Relaxed point defects in Ca3AlP3 (P63/m)

Each is one defect in a periodic cell, named by the atoms that it adds and removes. Nearby atoms may have rearranged, and its site needn't be the most stable one. Unless it was free, the lattice is the bulk crystal's, which may come from another functional.

Ti in place of one Al atom (Al7Ca24P24Ti, charge +1), relaxed in r2SCAN:
56
Lattice="-8.4406 0 -5.8996 4.2203 7.3098 -5.8996 4.2203 -7.3098 -11.7991" pbc="T T T"
P 0.971 -2.8 -19.189
Ca -1.804 -2.179 -19.197
Ca 2.721 -0.439 -19.197
Ca -0.964 2.494 -19.11
Ca -2.445 -5.225 -16.268
Ca 0.986 -2.585 -16.256
Ca 5.697 0.442 -16.25
Ca -2.71 0.487 -16.254
Al 4.213 -2.426 -16.249
P -1.969 -2.286 -16.228
P 6.502 -2.27 -16.242
P 2.927 -0.52 -16.249
Ca 1.784 2.158 -16.227
P -0.982 2.801 -16.21
Ti -4.224 -2.432 -15.69
P 1.273 -6.746 -13.288
P -2.303 -4.971 -13.325
Al 0.002 -4.845 -13.307
Ca 3.254 -4.686 -13.295
P 1.021 -2.792 -13.291
Ca 2.763 -0.468 -13.3
P -2.987 0.48 -13.319
P 5.508 0.512 -13.289
P 1.961 2.274 -13.285
Al -4.247 2.421 -13.302
Al 4.244 2.424 -13.3
Ca -0.977 2.562 -13.279
P -3.218 4.461 -13.285
Ca -1.683 -2.092 -13.208
Ca 0.931 -2.584 -10.357
P 3.224 -4.465 -10.329
Al -4.226 -2.43 -10.333
P -1.937 -2.254 -10.311
P 2.954 -0.554 -10.336
P -5.527 -0.541 -10.313
Ca -2.763 0.468 -10.316
Ca 1.756 2.158 -10.346
P -1.002 2.794 -10.346
Ca -3.252 4.695 -10.335
Ca 5.194 4.696 -10.32
Al 0.004 4.859 -10.346
P 2.296 5.042 -10.341
P -1.287 6.753 -10.334
P 1.07 -2.828 -7.42
Ca -1.741 -2.136 -7.376
Ca -5.697 -0.479 -7.379
P -2.931 0.535 -7.381
P -6.513 2.249 -7.381
P 1.908 2.295 -7.391
Al -4.224 2.43 -7.383
Ca -0.993 2.614 -7.388
Ca 2.461 5.179 -7.388
Ca 2.636 -0.402 -7.303
Ca -2.734 0.457 -4.439
Ca 1.751 2.155 -4.424
P -1.008 2.821 -4.433

Ti in place of one Al atom (Al7Ca24P24Ti, charge -1, atomic moments summing to 1 μB), loosely relaxed in r2SCAN:
56
Lattice="-8.4406 0 -5.8996 4.2203 7.3098 -5.8996 4.2203 -7.3098 -11.7991" pbc="T T T"
P 0.996 -2.815 -19.175
Ca -1.785 -2.139 -19.166
Ca 2.752 -0.462 -19.157
Ca -2.72 0.513 -16.257
Ca -2.408 -5.205 -16.202
Ca 0.992 -2.638 -16.199
Al 4.216 -2.454 -16.221
P -1.873 -2.253 -16.228
P 6.503 -2.269 -16.217
P 2.898 -0.591 -16.213
Ca 5.612 0.497 -16.218
Ca 1.867 2.181 -16.226
P -0.975 2.823 -16.23
Al 4.224 2.437 -13.534
P 1.299 -6.785 -13.275
P -2.289 -5.062 -13.271
Ca -5.186 -4.683 -13.283
Ca 3.235 -4.693 -13.254
P 0.981 -2.805 -13.271
Ca -1.79 -2.167 -13.293
Ca 2.749 -0.472 -13.253
P 5.526 0.544 -13.268
P -2.927 0.556 -13.294
P 1.926 2.264 -13.285
Al -4.221 2.445 -13.288
Ca -0.959 2.602 -13.295
P -3.221 4.51 -13.284
Al 0.003 -4.883 -13.014
Ca 1.755 2.162 -10.356
Ca 5.193 4.701 -10.357
P 3.253 -4.566 -10.325
Ca 0.894 -2.699 -10.333
Al -4.232 -2.414 -10.331
Ti 4.22 -2.437 -10.27
P -1.963 -2.203 -10.333
P -5.536 -0.525 -10.34
P 2.872 -0.505 -10.333
Ca -2.77 0.482 -10.334
P -1.01 2.813 -10.328
Ca -3.257 4.715 -10.322
Al 0 4.869 -10.323
P 2.284 5.048 -10.325
P -1.289 6.76 -10.325
P 0.985 -2.791 -7.385
Ca -1.771 -2.158 -7.378
Ca -5.7 -0.459 -7.388
Ca 2.741 -0.472 -7.411
P -2.933 0.535 -7.367
P -6.505 2.257 -7.368
P 1.934 2.276 -7.386
Al -4.222 2.434 -7.376
Ca -0.975 2.594 -7.37
Ca 2.453 5.178 -7.361
Ca -2.743 0.458 -4.397
Ca 1.769 2.149 -4.429
P -0.983 2.777 -4.419

Ti in place of one Al atom (Al7Ca24P24Ti, charge -3, atomic moments summing to 1 μB), relaxed in r2SCAN:
56
Lattice="-8.4406 0 -5.8996 4.2203 7.3098 -5.8996 4.2203 -7.3098 -11.7991" pbc="T T T"
P 1.005 -2.81 -19.194
Ca -1.778 -2.134 -19.161
Ca 2.728 -0.464 -19.17
Ca -2.333 -5.169 -16.233
Ca 0.977 -2.714 -16.233
Al 4.235 -2.453 -16.235
P 6.521 -2.254 -16.233
P -1.899 -2.204 -16.234
P 2.918 -0.575 -16.228
Ca 5.67 0.445 -16.206
Ca -2.791 0.584 -16.23
Ca 1.842 2.175 -16.211
P -0.891 2.803 -16.235
Al -0.008 -4.872 -13.512
P 1.28 -6.777 -13.269
P -2.299 -5.051 -13.27
Ca -5.21 -4.688 -13.311
Ca 3.248 -4.699 -13.268
P 0.985 -2.803 -13.273
Ca -1.788 -2.128 -13.32
Ca 2.756 -0.448 -13.275
P -2.927 0.532 -13.292
P 5.523 0.542 -13.277
P 1.932 2.284 -13.286
Ca -0.975 2.583 -13.264
P -3.21 4.503 -13.303
Al 4.218 2.436 -12.743
Ti 4.212 -2.435 -10.466
Ca -2.774 0.488 -10.366
Ca -3.253 4.627 -10.362
P 3.235 -4.583 -10.333
Ca 0.922 -2.674 -10.307
Al -4.2 -2.426 -10.332
P -1.917 -2.215 -10.341
P -5.517 -0.552 -10.347
P 2.826 -0.563 -10.327
Ca 1.863 2.223 -10.333
P -0.982 2.798 -10.336
Ca 5.177 4.594 -10.336
Al -0.021 4.884 -10.334
P 2.238 5.162 -10.334
P -1.379 6.727 -10.335
Al 4.218 2.432 -7.979
P 0.994 -2.801 -7.372
Ca -1.755 -2.147 -7.375
Ca -5.727 -0.468 -7.417
Ca 2.739 -0.449 -7.385
P -2.939 0.526 -7.4
P -6.513 2.265 -7.401
P 1.923 2.283 -7.387
Ca -0.959 2.571 -7.409
Ca 2.478 5.155 -7.395
Al -4.222 2.434 -7.128
Ca 1.83 2.154 -4.468
Ca -2.869 0.549 -4.436
P -0.926 2.778 -4.434

Ti in place of one Al atom (Al7Ca24P24Ti, charge -2, atomic moments summing to 1.2 μB), relaxed in r2SCAN:
56
Lattice="-8.4406 0 -5.8996 4.2203 7.3098 -5.8996 4.2203 -7.3098 -11.7991" pbc="T T T"
P 1.004 -2.811 -19.189
Ca -1.774 -2.146 -19.172
Ca 2.73 -0.467 -19.171
Ca -2.333 -5.169 -16.233
Ca 0.977 -2.712 -16.233
Al 4.237 -2.451 -16.236
P 6.525 -2.259 -16.235
P -1.904 -2.185 -16.235
P 2.922 -0.57 -16.229
Ca 5.679 0.441 -16.23
Ca -2.799 0.586 -16.232
Ca 1.813 2.154 -16.235
P -0.932 2.804 -16.238
Al -4.22 2.438 -13.553
Al -0.005 -4.875 -13.512
P 1.285 -6.777 -13.278
P -2.298 -5.053 -13.277
Ca -5.19 -4.687 -13.318
Ca 3.25 -4.697 -13.273
P 0.98 -2.802 -13.275
Ca -1.788 -2.147 -13.318
Ca 2.749 -0.467 -13.285
P -2.925 0.537 -13.279
P 5.524 0.549 -13.285
P 1.931 2.277 -13.295
Ca -0.966 2.589 -13.271
P -3.209 4.504 -13.291
Al 4.221 2.441 -13.043
Ti 4.213 -2.429 -10.49
P 3.229 -4.57 -10.336
Ca 0.921 -2.645 -10.334
Al -4.214 -2.431 -10.334
P -1.932 -2.238 -10.342
P -5.53 -0.559 -10.348
P 2.844 -0.53 -10.332
Ca -2.768 0.475 -10.338
Ca 1.857 2.217 -10.334
P -0.968 2.786 -10.335
Ca -3.248 4.638 -10.333
Ca 5.171 4.608 -10.339
Al -0.011 4.874 -10.331
P 2.258 5.129 -10.333
P -1.358 6.72 -10.334
P 0.991 -2.794 -7.389
Ca -1.768 -2.133 -7.372
Ca -5.713 -0.457 -7.402
Ca 2.741 -0.458 -7.397
P -2.936 0.526 -7.394
P -6.514 2.262 -7.391
P 1.928 2.277 -7.379
Ca -0.973 2.58 -7.394
Ca 2.468 5.175 -7.391
Al -4.223 2.435 -7.114
Ca -2.852 0.544 -4.434
Ca 1.819 2.152 -4.439
P -0.927 2.781 -4.434

Ti in place of one Al atom (Al7Ca24P24Ti, atomic moments summing to 0.7 μB), relaxed in r2SCAN:
56
Lattice="-8.4406 0 -5.8996 4.2203 7.3098 -5.8996 4.2203 -7.3098 -11.7991" pbc="T T T"
P 0.992 -2.811 -19.174
Ca -1.785 -2.155 -19.163
Ca 2.75 -0.47 -19.165
Ca -2.443 -5.225 -16.225
Ca 1.001 -2.599 -16.22
Al 4.226 -2.446 -16.221
P -1.879 -2.268 -16.229
P 6.512 -2.288 -16.218
P 2.943 -0.544 -16.215
Ca 5.7 0.426 -16.22
Ca -2.699 0.503 -16.228
Ca 1.758 2.137 -16.229
P -1.003 2.825 -16.229
P 1.297 -6.77 -13.275
P -2.292 -5.066 -13.277
Al -0.005 -4.881 -13.274
Ca -5.196 -4.672 -13.293
Ca 3.243 -4.685 -13.266
P 0.97 -2.807 -13.269
Ca -1.802 -2.164 -13.291
Ca 2.76 -0.472 -13.265
P -2.922 0.55 -13.282
P 5.522 0.558 -13.267
P 1.928 2.257 -13.283
Al -4.219 2.442 -13.278
Al 4.214 2.441 -13.281
Ca -0.974 2.609 -13.273
P -3.221 4.508 -13.28
P 3.191 -4.547 -10.33
Ca 0.909 -2.582 -10.331
Al -4.231 -2.425 -10.325
Ti 4.218 -2.435 -10.32
P -1.951 -2.269 -10.332
P -5.511 -0.53 -10.337
P 2.897 -0.488 -10.334
Ca -2.741 0.463 -10.329
Ca 1.745 2.167 -10.328
P -1.01 2.813 -10.323
Ca -3.251 4.708 -10.323
Ca 5.185 4.726 -10.333
Al -0.001 4.869 -10.323
P 2.285 5.045 -10.323
P -1.285 6.763 -10.323
P 0.975 -2.796 -7.386
Ca -1.783 -2.153 -7.373
Ca -5.697 -0.462 -7.383
Ca 2.755 -0.464 -7.394
P -2.928 0.533 -7.376
P -6.506 2.254 -7.368
P 1.935 2.267 -7.375
Al -4.219 2.431 -7.377
Ca -0.976 2.594 -7.371
Ca 2.459 5.163 -7.37
Ca -2.733 0.457 -4.422
Ca 1.768 2.138 -4.424
P -0.992 2.801 -4.418
